Relaxed structures from a DFT study of N in place of O at the 180° domain wall on (010) in polar orthorhombic (Pca21) HfO2

They can include metastable forms and reference structures, such as a clean host or a free molecule. Learned potentials proposed many of the starting structures, and made any amorphous part.

The defect with the wall at one place (Hf56NO111, charge -1), relaxed in r2SCAN+rVV10:
168
Lattice="5.0433 5.2312 0 -5.0433 5.2312 0 0.0001 0.0002 35.0619" pbc="T T T"
O -1.282 1.37 0.236
O -3.804 6.475 0.236
O 1.239 6.475 0.236
O -1.282 6.601 0.236
Hf 0.02 2.794 1.149
Hf -2.502 5.051 1.149
Hf 2.542 5.051 1.149
Hf 0.02 8.026 1.148
O -3.149 3.282 2.118
O 1.894 3.282 2.118
O -0.627 4.564 2.118
O -0.628 9.795 2.118
O -0.614 1.949 2.889
O -3.136 5.898 2.889
O 1.908 5.898 2.889
O -0.614 7.18 2.889
Hf 0.042 0.176 3.839
Hf 0.042 5.407 3.839
Hf -2.48 7.672 3.84
Hf 2.564 7.671 3.84
O -1.222 3.852 4.792
O -3.743 3.996 4.792
O 1.3 3.995 4.792
O -1.222 9.083 4.792
O 1.301 1.38 5.219
O -1.22 6.468 5.219
O 3.823 6.468 5.219
O 1.301 6.612 5.219
Hf 0.041 2.792 6.167
Hf -2.481 5.057 6.167
Hf 2.563 5.057 6.167
Hf 0.041 8.023 6.167
O -3.138 3.284 7.122
O 1.905 3.284 7.122
O -0.616 4.565 7.122
O -0.616 9.796 7.122
O -0.629 1.951 7.893
O -3.15 5.898 7.893
O 1.893 5.898 7.893
O -0.629 7.182 7.893
Hf 0.017 0.181 8.857
Hf 0.017 5.412 8.857
Hf -2.504 7.669 8.858
Hf 2.539 7.669 8.858
O 1.237 3.863 9.774
O -1.285 3.988 9.774
O 3.758 3.988 9.774
O 1.236 9.094 9.774
O 1.267 1.368 10.228
O -1.254 6.483 10.228
O 3.789 6.483 10.228
O 1.267 6.599 10.227
Hf -0.031 2.798 11.167
Hf -2.553 5.054 11.167
Hf 2.49 5.054 11.167
Hf -0.031 8.029 11.166
O -1.905 3.283 12.111
O 3.139 3.283 12.111
O 0.617 4.569 12.11
O 0.616 9.8 12.111
O 0.613 1.946 12.879
O -1.908 5.907 12.878
O 3.135 5.906 12.879
O 0.615 7.177 12.878
Hf -0.047 0.174 13.858
Hf -0.047 5.408 13.857
Hf -2.569 7.678 13.858
Hf 2.474 7.677 13.858
O 1.207 3.85 14.791
O -1.315 4.006 14.789
O 3.728 4.005 14.792
O 1.206 9.078 14.79
O -1.299 1.388 15.208
O -3.82 6.464 15.206
O 1.222 6.464 15.207
O -1.298 6.621 15.204
Hf -0.046 2.793 16.188
Hf -2.565 5.062 16.189
Hf 2.476 5.063 16.191
Hf -0.044 8.019 16.194
O -1.887 3.299 17.139
O 3.159 3.303 17.14
O 0.637 4.554 17.143
O 0.639 9.785 17.137
O 0.647 1.93 17.862
O -1.863 5.932 17.859
O 3.171 5.926 17.872
O 0.654 7.16 17.872
Hf -0.038 0.168 18.872
Hf -0.036 5.399 18.885
Hf -2.56 7.679 18.876
Hf 2.495 7.685 18.885
O 1.225 3.846 19.812
O -1.326 4.027 19.796
O 3.743 3.999 19.805
O 1.21 9.068 19.804
O -1.289 1.378 20.23
O -3.806 6.444 20.183
O 1.236 6.466 20.222
O -1.291 6.624 20.221
Hf -2.568 5.07 21.207
Hf 2.489 5.054 21.2
Hf -0.024 8.015 21.209
Hf -0.025 2.771 21.251
O -1.903 3.293 22.141
O 0.648 4.586 22.144
O -1.848 8.536 22.16
O 0.654 9.752 22.154
N 0.659 1.924 22.919
O -1.809 5.898 22.894
O 3.134 5.887 22.929
O 0.672 7.171 22.913
Hf -2.585 7.645 23.838
Hf -0.005 0.216 23.858
Hf 0.005 5.409 23.883
Hf 2.528 7.673 23.876
O -1.258 3.986 24.837
O 1.268 9.088 24.838
O 1.261 3.872 24.856
O 3.775 3.993 24.868
O -1.282 1.376 25.279
O -3.792 6.463 25.331
O 1.252 6.479 25.264
O -1.273 6.588 25.263
Hf -0.001 2.782 26.19
Hf -2.526 5.051 26.196
Hf 2.518 5.052 26.189
Hf -0.023 8.025 26.173
O -1.848 3.295 27.197
O 0.665 4.54 27.199
O -1.856 8.529 27.208
O 0.672 9.763 27.206
O 0.64 1.94 27.947
O -1.878 5.905 27.94
O 3.17 5.904 27.939
O 0.646 7.164 27.926
Hf -0.031 0.17 28.878
Hf -0.031 5.404 28.876
Hf -2.555 7.671 28.884
Hf 2.487 7.67 28.874
O 1.237 3.846 29.865
O -1.285 3.997 29.862
O 3.759 3.998 29.867
O 1.237 9.074 29.866
O -1.305 1.383 30.283
O -3.825 6.458 30.286
O 1.218 6.46 30.28
O -1.303 6.614 30.284
Hf -0.037 2.787 31.209
Hf -2.557 5.055 31.21
Hf 2.485 5.057 31.21
Hf -0.036 8.018 31.211
O -1.898 3.286 32.194
O 3.145 3.287 32.194
O 0.622 4.558 32.192
O 0.624 9.788 32.194
O 0.621 1.951 32.962
O -1.9 5.894 32.962
O 3.143 5.894 32.963
O 0.623 7.181 32.962
Hf -0.026 0.179 33.901
Hf -0.027 5.41 33.901
Hf -2.549 7.666 33.901
Hf 2.495 7.666 33.901
O -1.251 3.865 34.845
O -3.773 3.98 34.845
O 1.271 3.98 34.845
O -1.251 9.096 34.845

The defect with the wall at one place (Hf56NO111, charge -1), relaxed in r2SCAN+rVV10:
168
Lattice="5.0433 5.2312 0 -5.0433 5.2312 0 0.0001 0.0002 35.0619" pbc="T T T"
O -1.205 1.367 0.219
O -3.727 6.482 0.219
O 1.316 6.482 0.219
O -1.206 6.598 0.219
Hf 0.093 2.796 1.159
Hf -2.429 5.053 1.159
Hf 2.615 5.053 1.159
Hf 0.093 8.028 1.158
O -3.077 3.282 2.102
O 1.967 3.282 2.102
O -0.555 4.568 2.102
O -0.555 9.8 2.102
O -0.551 1.946 2.871
O -3.073 5.905 2.87
O 1.97 5.906 2.869
O -0.553 7.176 2.869
Hf 0.109 0.173 3.85
Hf 0.109 5.407 3.848
Hf -2.412 7.676 3.849
Hf 2.631 7.677 3.849
O -1.145 3.849 4.783
O -3.666 4.005 4.783
O 1.377 4.005 4.781
O -1.144 9.077 4.782
O -1.162 1.232 5.197
O -1.161 6.463 5.199
O -3.682 6.619 5.199
O 1.36 6.621 5.196
Hf 0.108 2.792 6.179
Hf -2.414 5.062 6.183
Hf 2.627 5.062 6.181
Hf 0.105 8.018 6.186
O -3.098 3.302 7.132
O 1.948 3.298 7.13
O -0.576 4.552 7.135
O -0.578 9.784 7.129
O 1.924 5.931 7.85
O -0.586 1.929 7.853
O -3.11 5.925 7.863
O -0.594 7.159 7.863
Hf 0.1 0.168 8.864
Hf 0.098 5.398 8.877
Hf -2.433 7.684 8.877
Hf 2.621 7.678 8.867
O -1.164 3.845 9.804
O -3.681 3.999 9.797
O 1.388 4.026 9.787
O -1.149 9.067 9.796
O 3.867 6.442 10.175
O -1.174 6.464 10.213
O -3.693 6.609 10.222
O 1.352 6.623 10.212
Hf 0.085 2.768 11.243
Hf -2.428 5.053 11.192
Hf 2.629 5.069 11.199
Hf 0.085 8.014 11.201
O 1.963 3.292 12.133
O -0.587 4.585 12.136
O -0.594 9.751 12.146
O -3.135 3.304 12.152
N -0.598 1.924 12.911
O -3.073 5.886 12.92
O 1.87 5.897 12.886
O -0.612 7.17 12.906
Hf 2.645 7.644 13.83
Hf 0.065 0.215 13.851
Hf 0.055 5.408 13.875
Hf -2.468 7.672 13.868
O -1.201 3.871 14.848
O 1.318 3.985 14.829
O -1.209 9.086 14.83
O -3.715 3.993 14.86
O -1.192 6.477 15.256
O 3.852 6.461 15.322
O -3.701 6.607 15.271
O 1.333 6.587 15.255
Hf 0.061 2.781 16.182
Hf 2.585 5.05 16.188
Hf -2.458 5.051 16.181
Hf 0.083 8.024 16.165
O -3.128 3.297 17.2
O 1.907 3.294 17.189
O -0.606 4.539 17.191
O -0.613 9.762 17.198
O -0.581 1.938 17.938
O -3.111 5.903 17.93
O 1.937 5.904 17.932
O -0.586 7.163 17.918
Hf 0.09 0.168 18.87
Hf 0.091 5.403 18.868
Hf -2.427 7.669 18.866
Hf 2.614 7.67 18.876
O -1.177 3.845 19.857
O -3.699 3.997 19.859
O 1.345 3.996 19.854
O -1.177 9.073 19.858
O -1.158 1.226 20.278
O -1.158 6.459 20.271
O -3.678 6.613 20.275
O 1.363 6.613 20.276
Hf 0.097 2.786 21.201
Hf -2.425 5.056 21.202
Hf 2.616 5.054 21.202
Hf 0.096 8.017 21.203
O -3.084 3.286 22.185
O 1.958 3.285 22.185
O -0.562 4.557 22.184
O -0.564 9.787 22.186
O -0.561 1.95 22.954
O -3.083 5.893 22.955
O 1.96 5.893 22.954
O -0.563 7.18 22.953
Hf 0.087 0.178 23.892
Hf 0.087 5.409 23.892
Hf -2.435 7.665 23.893
Hf 2.609 7.665 23.892
O 1.312 3.864 24.837
O -1.21 3.979 24.836
O 3.833 3.979 24.837
O 1.312 9.095 24.837
O -1.179 1.243 25.29
O -1.179 6.474 25.29
O -3.7 6.6 25.29
O 1.343 6.6 25.29
Hf 0.041 2.794 26.203
Hf -2.481 5.05 26.203
Hf 2.562 5.051 26.203
Hf 0.041 8.025 26.202
O -1.833 3.281 27.171
O -4.355 4.564 27.171
O 0.688 4.564 27.171
O -1.833 8.512 27.171
O 0.675 1.948 27.943
O -1.847 5.897 27.943
O 3.197 5.897 27.943
O 0.675 7.18 27.943
Hf 0.02 0.175 28.893
Hf 0.019 5.406 28.893
Hf -2.502 7.671 28.893
Hf 2.541 7.671 28.894
O 1.284 3.852 29.846
O -1.238 3.995 29.846
O 3.805 3.995 29.846
O 1.284 9.083 29.846
O -1.239 1.38 30.272
O -3.761 6.467 30.272
O 1.282 6.467 30.272
O -1.239 6.611 30.272
Hf 0.021 2.791 31.22
Hf -2.501 5.056 31.22
Hf 2.542 5.056 31.22
Hf 0.021 8.022 31.22
O -1.843 3.284 32.175
O -4.365 4.564 32.175
O 0.678 4.564 32.175
O -1.843 8.515 32.175
O 0.691 1.951 32.947
O -1.831 5.897 32.947
O 3.212 5.898 32.947
O 0.691 7.182 32.947
Hf 0.044 0.181 33.911
Hf 0.044 5.412 33.911
Hf -2.477 7.668 33.911
Hf 2.566 7.668 33.911
O -1.175 3.862 34.828
O -3.696 3.987 34.827
O 1.347 3.987 34.828
O -1.175 9.093 34.828

The defect with the wall at one place (Hf56NO111, charge -1), relaxed in r2SCAN+rVV10:
168
Lattice="5.0433 5.2312 0 -5.0433 5.2312 0 0.0001 0.0002 35.0619" pbc="T T T"
O -1.278 1.369 0.229
O -3.799 6.478 0.229
O 1.244 6.478 0.229
O -1.278 6.6 0.229
Hf 0.023 2.796 1.155
Hf -2.499 5.052 1.155
Hf 2.544 5.052 1.155
Hf 0.023 8.027 1.155
O -3.145 3.281 2.11
O 1.898 3.281 2.11
O -0.623 4.568 2.11
O -0.623 9.799 2.11
O -0.616 1.948 2.881
O -3.138 5.901 2.881
O 1.905 5.901 2.882
O -0.616 7.179 2.881
Hf 0.04 0.176 3.846
Hf 0.04 5.407 3.846
Hf -2.481 7.673 3.846
Hf 2.562 7.673 3.846
O -1.219 3.852 4.784
O -3.741 3.997 4.784
O 1.303 3.997 4.784
O -1.219 9.084 4.784
O 1.296 1.38 5.211
O -1.226 6.469 5.211
O 3.817 6.469 5.211
O 1.296 6.612 5.211
Hf 0.04 2.793 6.173
Hf -2.481 5.057 6.173
Hf 2.562 5.057 6.173
Hf 0.041 8.025 6.172
O -3.138 3.283 7.114
O 1.905 3.283 7.115
O -0.616 4.568 7.114
O -0.616 9.799 7.114
O -0.635 1.95 7.886
O -3.156 5.901 7.886
O 1.887 5.902 7.885
O -0.635 7.181 7.884
Hf 0.013 0.181 8.865
Hf 0.013 5.413 8.863
Hf -2.508 7.671 8.864
Hf 2.534 7.67 8.864
O 1.231 3.863 9.768
O -1.292 3.991 9.766
O 3.752 3.99 9.768
O 1.23 9.091 9.767
O 1.262 1.367 10.22
O -1.259 6.486 10.219
O 3.783 6.485 10.222
O 1.262 6.597 10.221
Hf -0.035 2.8 11.171
Hf -2.554 5.054 11.173
Hf 2.487 5.055 11.175
Hf -0.033 8.027 11.178
O -1.909 3.28 12.102
O 3.136 3.283 12.104
O 0.614 4.572 12.107
O 0.615 9.803 12.101
O 0.613 1.948 12.869
O -1.896 5.914 12.866
O 3.138 5.908 12.878
O 0.622 7.176 12.878
Hf -0.044 0.172 13.858
Hf -0.042 5.402 13.87
Hf -2.566 7.675 13.862
Hf 2.489 7.681 13.87
O 1.224 3.854 14.79
O -1.327 4.019 14.774
O 3.741 3.991 14.784
O 1.209 9.076 14.783
O -1.291 1.373 15.218
O -3.808 6.448 15.172
O 1.234 6.471 15.21
O -1.292 6.618 15.21
Hf -0.026 2.771 16.233
Hf -2.568 5.068 16.188
Hf 2.488 5.053 16.181
Hf -0.025 8.017 16.19
O -1.906 3.292 17.122
O 0.644 4.588 17.124
O -1.851 8.536 17.14
O 0.651 9.755 17.134
N 0.654 1.929 17.905
O -1.815 5.896 17.879
O 3.13 5.885 17.912
O 0.668 7.173 17.898
Hf -0.006 0.217 18.841
Hf -2.586 7.646 18.82
Hf 0.004 5.41 18.864
Hf 2.528 7.672 18.859
O 1.261 3.874 19.838
O -1.258 3.986 19.819
O 1.269 9.088 19.821
O 3.775 3.993 19.85
O 1.253 6.479 20.246
O -1.273 6.588 20.245
O -1.282 1.376 20.262
O -3.792 6.463 20.312
Hf -0.001 2.782 21.172
Hf -2.525 5.051 21.178
Hf 2.519 5.053 21.171
Hf -0.022 8.025 21.155
O -1.843 3.297 22.181
O -4.367 4.53 22.189
O 0.669 4.538 22.183
O -1.852 8.53 22.192
O 0.642 1.939 22.927
O -1.875 5.906 22.921
O 3.173 5.905 22.919
O 0.648 7.163 22.907
Hf -0.031 0.168 23.86
Hf -0.031 5.404 23.858
Hf -2.555 7.672 23.865
Hf 2.487 7.671 23.856
O 1.238 3.841 24.854
O -1.284 4.002 24.851
O 3.759 4.003 24.855
O 1.238 9.069 24.854
O -1.305 1.391 25.262
O -3.825 6.451 25.264
O 1.218 6.453 25.258
O -1.302 6.622 25.263
Hf -0.033 2.783 26.194
Hf -2.552 5.058 26.196
Hf 2.49 5.061 26.196
Hf -0.031 8.015 26.196
O -1.867 3.303 27.2
O 3.175 3.304 27.2
O 0.653 4.541 27.199
O 0.655 9.771 27.2
O 0.642 1.932 27.926
O -1.879 5.912 27.926
O 3.164 5.912 27.927
O 0.644 7.162 27.925
Hf -0.04 0.171 28.885
Hf -0.04 5.402 28.885
Hf -2.562 7.674 28.885
Hf 2.482 7.674 28.886
O 1.225 3.844 29.859
O -1.297 4.001 29.859
O 3.747 4.001 29.859
O 1.225 9.075 29.859
O -1.307 1.385 30.275
O -3.829 6.46 30.275
O 1.214 6.461 30.275
O -1.307 6.616 30.275
Hf -0.043 2.789 31.217
Hf -2.565 5.058 31.217
Hf 2.478 5.057 31.217
Hf -0.044 8.02 31.217
O -1.905 3.286 32.187
O 3.138 3.286 32.187
O 0.617 4.561 32.187
O 0.617 9.792 32.187
O 0.623 1.95 32.955
O -1.898 5.897 32.955
O 3.145 5.897 32.955
O 0.623 7.181 32.955
Hf -0.025 0.18 33.908
Hf -0.025 5.411 33.908
Hf -2.546 7.667 33.908
Hf 2.497 7.667 33.908
O -1.247 3.864 34.838
O -3.768 3.984 34.837
O 1.275 3.984 34.837
O -1.247 9.095 34.838

The defect with the wall at one place (Hf56NO111, charge -1), relaxed in r2SCAN+rVV10:
168
Lattice="5.0433 5.2312 0 -5.0433 5.2312 0 0.0001 0.0002 35.0619" pbc="T T T"
O -1.273 1.368 0.229
O -3.795 6.478 0.229
O 1.249 6.478 0.229
O -1.273 6.599 0.229
Hf 0.028 2.795 1.155
Hf -2.494 5.051 1.155
Hf 2.55 5.051 1.155
Hf 0.028 8.026 1.155
O -3.141 3.281 2.112
O 1.902 3.281 2.112
O -0.62 4.565 2.112
O -0.62 9.796 2.112
O -0.61 1.945 2.88
O -3.131 5.901 2.88
O 1.912 5.901 2.88
O -0.61 7.176 2.88
Hf 0.051 0.173 3.846
Hf 0.051 5.404 3.846
Hf -2.47 7.673 3.846
Hf 2.573 7.673 3.846
O -1.207 3.846 4.791
O -3.729 4 4.791
O 1.315 4 4.792
O -1.207 9.077 4.791
O 1.307 1.386 5.208
O -1.215 6.461 5.208
O 3.828 6.461 5.208
O 1.307 6.617 5.208
Hf 0.049 2.787 6.177
Hf -2.472 5.059 6.178
Hf 2.571 5.059 6.178
Hf 0.05 8.019 6.177
O -3.152 3.297 7.139
O 1.891 3.297 7.139
O -0.63 4.55 7.139
O -0.63 9.781 7.139
O -0.64 1.927 7.869
O -3.16 5.919 7.869
O 1.883 5.919 7.869
O -0.639 7.159 7.868
Hf 0.044 0.171 8.867
Hf 0.044 5.402 8.867
Hf -2.477 7.677 8.867
Hf 2.565 7.676 8.867
O -1.207 3.843 9.798
O -3.729 4.004 9.8
O 1.314 4.005 9.799
O -1.208 9.074 9.799
O 1.299 1.385 10.214
O -1.222 6.465 10.216
O 3.821 6.465 10.217
O 1.299 6.615 10.217
Hf 0.049 2.793 11.198
Hf -2.471 5.056 11.197
Hf 2.569 5.058 11.2
Hf 0.049 8.022 11.201
O -3.132 3.28 12.129
O 1.91 3.282 12.127
O -0.605 4.57 12.126
O -0.612 9.798 12.126
O -0.637 1.948 12.898
O -3.162 5.906 12.885
O 1.89 5.904 12.9
O -0.637 7.173 12.898
Hf 0.013 0.182 13.885
Hf 0.015 5.407 13.894
Hf -2.509 7.67 13.885
Hf 2.544 7.677 13.892
O 1.242 3.865 14.788
O -1.308 4.012 14.767
O 3.759 3.983 14.78
O 1.227 9.094 14.777
O 1.263 1.356 15.212
O -1.258 6.495 15.244
O 3.782 6.478 15.245
O 1.266 6.601 15.238
Hf -0.023 2.776 16.239
Hf 2.489 5.045 16.184
Hf -2.56 5.063 16.186
Hf -0.021 8.03 16.193
O -1.938 3.276 17.1
O 3.161 3.286 17.122
O 0.612 4.613 17.103
O 0.623 9.779 17.117
N 0.607 1.958 17.94
O -1.861 5.88 17.905
O 3.096 5.872 17.931
O 0.632 7.192 17.919
Hf -0.018 0.222 18.847
Hf -2.6 7.646 18.827
Hf -0.009 5.415 18.866
Hf 2.519 7.67 18.861
O 1.253 3.885 19.837
O -1.266 3.981 19.817
O 3.765 3.988 19.845
O 1.261 9.095 19.817
O 1.246 6.484 20.249
O -1.29 1.372 20.27
O -3.796 6.468 20.32
O -1.279 6.586 20.251
Hf -0.007 2.785 21.171
Hf -2.53 5.051 21.178
Hf 2.512 5.053 21.171
Hf -0.027 8.027 21.153
O -1.851 3.297 22.18
O 0.66 4.54 22.182
O -1.86 8.531 22.19
O 0.668 9.764 22.187
O 0.633 1.942 22.928
O -1.884 5.905 22.922
O 3.164 5.904 22.922
O 0.64 7.166 22.907
Hf -0.037 0.17 23.86
Hf -0.036 5.405 23.858
Hf -2.56 7.673 23.865
Hf 2.482 7.671 23.856
O 1.234 3.843 24.853
O -1.289 4.003 24.85
O 3.755 4.003 24.855
O 1.233 9.071 24.853
O -1.309 1.391 25.262
O -3.829 6.452 25.264
O 1.214 6.454 25.258
O -1.307 6.622 25.263
Hf -0.036 2.784 26.194
Hf -2.556 5.059 26.195
Hf 2.486 5.062 26.196
Hf -0.035 8.016 26.196
O -1.87 3.304 27.199
O 3.173 3.305 27.2
O 0.65 4.541 27.198
O 0.652 9.771 27.2
O 0.641 1.933 27.926
O -1.881 5.913 27.926
O 3.163 5.912 27.926
O 0.642 7.163 27.925
Hf -0.041 0.171 28.885
Hf -0.041 5.402 28.885
Hf -2.563 7.674 28.884
Hf 2.481 7.674 28.885
O 1.225 3.844 29.859
O -1.297 4.001 29.859
O 3.746 4.001 29.859
O 1.225 9.075 29.859
O -1.307 1.385 30.275
O -3.829 6.46 30.275
O 1.214 6.46 30.275
O -1.307 6.616 30.275
Hf -0.043 2.788 31.217
Hf -2.564 5.058 31.217
Hf 2.479 5.058 31.217
Hf -0.043 8.02 31.217
O -1.903 3.286 32.187
O 3.14 3.286 32.187
O 0.619 4.56 32.187
O 0.619 9.791 32.187
O 0.627 1.95 32.955
O -1.895 5.896 32.954
O 3.149 5.896 32.954
O 0.627 7.181 32.954
Hf -0.021 0.179 33.908
Hf -0.021 5.41 33.908
Hf -2.543 7.667 33.908
Hf 2.501 7.667 33.908
O -1.242 3.863 34.838
O -3.764 3.983 34.838
O 1.279 3.983 34.838
O -1.242 9.094 34.838

The defect with the wall at one place (Hf56NO111, charge -1), relaxed in r2SCAN+rVV10:
168
Lattice="5.0433 5.2312 0 -5.0433 5.2312 0 0.0001 0.0002 35.0619" pbc="T T T"
O -1.222 1.369 0.225
O -3.744 6.479 0.225
O 1.299 6.479 0.225
O -1.222 6.6 0.225
Hf 0.08 2.796 1.151
Hf -2.442 5.052 1.151
Hf 2.602 5.052 1.151
Hf 0.08 8.027 1.151
O -3.089 3.282 2.108
O 1.955 3.282 2.108
O -0.567 4.566 2.108
O -0.567 9.797 2.108
O -0.555 1.946 2.876
O -3.077 5.903 2.876
O 1.967 5.903 2.876
O -0.555 7.177 2.876
Hf 0.107 0.174 3.841
Hf 0.107 5.406 3.841
Hf -2.415 7.675 3.841
Hf 2.629 7.675 3.841
O -1.15 3.847 4.788
O -3.672 4.003 4.788
O 1.372 4.003 4.788
O -1.15 9.078 4.788
O -1.158 1.231 5.204
O -1.158 6.462 5.203
O -3.68 6.619 5.204
O 1.364 6.619 5.203
Hf 0.107 2.789 6.173
Hf -2.414 5.061 6.173
Hf 2.629 5.061 6.173
Hf 0.107 8.021 6.173
O -3.096 3.3 7.137
O 1.948 3.3 7.137
O -0.574 4.55 7.137
O -0.574 9.781 7.137
O -0.579 1.929 7.863
O -3.101 5.922 7.863
O 1.942 5.923 7.862
O -0.58 7.159 7.862
Hf 0.108 0.17 8.863
Hf 0.108 5.403 8.861
Hf -2.413 7.68 8.862
Hf 2.63 7.681 8.862
O -1.142 3.842 9.802
O -3.663 4.012 9.803
O 1.38 4.012 9.8
O -1.141 9.07 9.801
O -1.158 1.228 10.208
O -1.157 6.459 10.209
O -3.679 6.623 10.209
O 1.363 6.624 10.206
Hf 0.113 2.791 11.196
Hf -2.409 5.062 11.199
Hf 2.633 5.062 11.197
Hf 0.111 8.018 11.202
O -3.092 3.301 12.148
O 1.954 3.298 12.146
O -0.571 9.785 12.145
O -0.57 4.553 12.151
O -0.582 1.928 12.87
O -3.106 5.926 12.878
O 1.929 5.931 12.867
O -0.589 7.157 12.878
Hf 0.105 0.169 13.881
Hf 0.103 5.398 13.893
Hf -2.428 7.683 13.892
Hf 2.627 7.678 13.884
O -1.157 3.849 14.815
O -3.675 3.995 14.807
O 1.393 4.021 14.799
O -1.143 9.072 14.804
O -1.167 1.22 15.197
O -1.167 6.471 15.231
O -3.684 6.602 15.24
O 1.361 6.616 15.23
Hf -2.414 5.05 16.204
Hf 2.642 5.063 16.207
Hf 0.099 8.02 16.211
Hf 0.099 2.772 16.259
O -3.099 3.288 17.145
O 2.001 3.277 17.129
O -0.55 4.602 17.129
O -0.555 9.771 17.135
O 1.909 5.882 17.916
O -0.578 7.187 17.934
N -0.562 1.948 17.952
O -3.042 5.87 17.95
Hf 2.642 7.635 18.846
Hf 0.073 0.225 18.861
Hf 0.063 5.417 18.886
Hf -2.461 7.666 18.88
O 1.302 3.867 19.817
O -1.214 3.996 19.838
O 3.82 3.981 19.807
O 1.324 9.082 19.841
O -1.198 6.491 20.274
O 3.846 6.464 20.347
O -3.705 6.594 20.291
O 1.326 6.572 20.27
Hf 0.023 2.789 21.168
Hf -2.499 5.043 21.174
Hf 2.551 5.042 21.184
Hf 0.045 8.027 21.155
O -1.835 3.286 22.175
O 0.681 4.55 22.167
O -4.361 4.554 22.172
O -1.832 8.513 22.161
O 0.657 1.948 22.932
O -1.862 5.893 22.935
O 0.664 7.178 22.924
O 3.168 5.882 22.956
Hf -0.002 0.174 23.864
Hf 0 5.407 23.858
Hf -2.522 7.668 23.857
Hf 2.52 7.667 23.864
O 1.274 3.848 24.845
O -1.247 3.998 24.848
O 3.795 3.994 24.848
O 1.273 9.078 24.848
O -1.265 1.388 25.27
O -3.786 6.458 25.263
O 1.254 6.458 25.264
O -1.266 6.619 25.262
Hf 0.008 2.786 26.192
Hf -2.514 5.06 26.192
Hf 2.528 5.06 26.192
Hf 0.006 8.016 26.194
O -1.829 3.304 27.196
O -4.352 4.542 27.195
O 0.692 4.542 27.195
O -1.831 8.535 27.195
O 0.682 1.935 27.925
O -1.839 5.912 27.924
O 3.202 5.911 27.925
O 0.682 7.166 27.926
Hf 0.003 0.172 28.882
Hf 0.004 5.403 28.882
Hf -2.518 7.674 28.882
Hf 2.525 7.674 28.882
O 1.27 3.846 29.855
O -1.251 4.001 29.856
O 3.792 4.001 29.856
O 1.27 9.077 29.855
O -1.262 1.385 30.272
O -3.784 6.461 30.272
O 1.26 6.461 30.273
O -1.262 6.616 30.272
Hf 0.004 2.789 31.214
Hf -2.518 5.058 31.214
Hf 2.526 5.058 31.214
Hf 0.004 8.02 31.214
O -1.855 3.287 32.183
O -4.377 4.56 32.183
O 0.666 4.56 32.183
O -1.855 8.518 32.183
O 0.675 1.951 32.951
O -1.846 5.897 32.951
O 3.197 5.897 32.951
O 0.675 7.182 32.951
Hf 0.029 0.18 33.904
Hf 0.029 5.412 33.904
Hf -2.493 7.667 33.904
Hf 2.55 7.667 33.904
O -1.191 3.864 34.834
O -3.713 3.984 34.834
O 1.33 3.984 34.834
O -1.191 9.095 34.834
